Tetragonal Ni8Ag from first principles

The starting structure is a guess, made by putting other elements into a known structure and scaling its cell.

How was it computed?
The geometry is from PBEsol (VASP, 450 eV cutoff) under symmetry constraints. Single-point runs followed with r2SCAN (VASP) and mBEEF (VASP). Values from the machine-learned potential MACE-MPA-0 follow a separate relaxation.

Computing times, on virtual CPUs of a shared Intel Xeon server
Method | k-points | One run
PBEsol (VASP) | 9×9×9 | not given
r2SCAN (VASP) | 9×9×9 | not given
mBEEF (VASP) | 9×9×9 | not given
MACE-MPA-0 | n/a | under 1 s on 1 CPU
PBEsol+DMFT (w2dynamics) | 10×10×10 | 19 min on 8 CPUs
One run is the wall time to compute the 9-atom cell from scratch, at fixed geometry with those k-points, plus any analysis of its bands, orbitals and charges, which differs between methods. DMFT's k-points and times are for primitive cells, which can have fewer atoms, and one run covers its bands and all the iterations of its loop.

mBEEF is a meta-GGA that was fitted to molecules, solids and adsorption together. The density of states is a broadened average over interpolated bands, and can be 20% or more from the value at the Fermi level itself. Bulk Ni8Ag was computed with parallel spins. At its relaxed geometry under PBEsol, one antiparallel start ends about 45 meV per magnetic atom higher, and no other order was tried. A review of the runs doubts the density of states from mBEEF (VASP), as the run may have ended in a false, metastable or unconverged electronic or spin state.

Where are the atoms?
The crystal is tetragonal, I4/mmm (No. 139), with a = 7.525 Å, c = 3.519 Å. Its sites are Ni 8h (0.325, 0.325, 0), 8i (0, 0.340, 0); Ag 2a (0, 0, 0).

What is known of its stability?
At 0 K, MACE-MPA-0 finds no imaginary vibration in a supercell of 72 atoms. In PBEsol it is unstable against its elements.

What does the calculation predict?
Property | Method and value
Formation energy (eV/atom) | PBEsol gives 0.109, MACE-MPA-0 gives 0.111
Spin moment per atom (μB) | PBEsol gives 0.52, r2SCAN gives 0.63, mBEEF gives 0.64
Volume per atom (Å³) | PBEsol gives 11.07, MACE-MPA-0 gives 11.66
Bulk modulus (GPa) | MACE-MPA-0 gives 182
Density of states at E_F (states/eV per atom) | PBEsol gives 1.79, r2SCAN gives 1.31, mBEEF gives 0.74

It has no band gap in PBEsol, and the states at the Fermi level are mainly Ni d. Dynamical mean-field theory (PBEsol+DMFT in w2dynamics; U = 8.5 eV and J = 0.93 eV on Ni d) describes the paramagnet at 600 K. Such results depend on U and J. The paramagnet is a Fermi liquid. It has a mass enhancement of 2.4 and no large unscreened d moment.